Relaxed structures: Co3N

In Co3N, every Co atom was replaced by V, Mn, Fe or Cu. Each began in the structure of Co3N, and the atoms and the lattice relaxed within its symmetry.

V3N (P6322), unstable to distortion according to a learned potential, relaxed in HSE06:
{"group": "P6_322", "cell": {"a": 4.798, "c": 4.476}, "sites": [["N", "2c", "1/3", "2/3", 0.25], ["V", "6g", 0, 0.3413, 0]]}

Mn3N (P6322), spin-polarized, not the ground state, relaxed in HSE06 (doubtful):
{"group": "P6_322", "cell": {"a": 5.166, "c": 4.893}, "sites": [["Mn", "6g", 0, 0.3518, 0], ["N", "2c", "1/3", "2/3", 0.25]]}

Fe3N (P6322), spin-polarized, relaxed in HSE06 (doubtful):
{"group": "P6_322", "cell": {"a": 4.797, "c": 4.534}, "sites": [["Fe", "6g", 0, 0.3116, 0], ["N", "2c", "1/3", "2/3", 0.25]]}

Cu3N (P6322), relaxed in PBEsol:
{"group": "P6_322", "cell": {"a": 4.729, "c": 4.389}, "sites": [["Cu", "6g", 0, 0.3139, 0], ["N", "2c", "1/3", "2/3", 0.25]]}

V3N (P6322), held on the lattice of Co3N, relaxed in PBEsol:
{"group": "P6_322", "cell": {"a": 4.466, "c": 4.276}, "sites": [["N", "2c", "1/3", "2/3", 0.25], ["V", "6g", 0, 0.3219, 0]]}

V3N (P6322), held on the lattice of Co3N, relaxed in r2SCAN:
{"group": "P6_322", "cell": {"a": 4.534, "c": 4.275}, "sites": [["N", "2c", "1/3", "2/3", 0.25], ["V", "6g", 0, 0.3227, 0]]}

V3N (P6322), held on the lattice of Co3N, relaxed in HSE06:
{"group": "P6_322", "cell": {"a": 4.838, "c": 4.404}, "sites": [["N", "2c", "1/3", "2/3", 0.25], ["V", "6g", 0, 0.3421, 0]]}
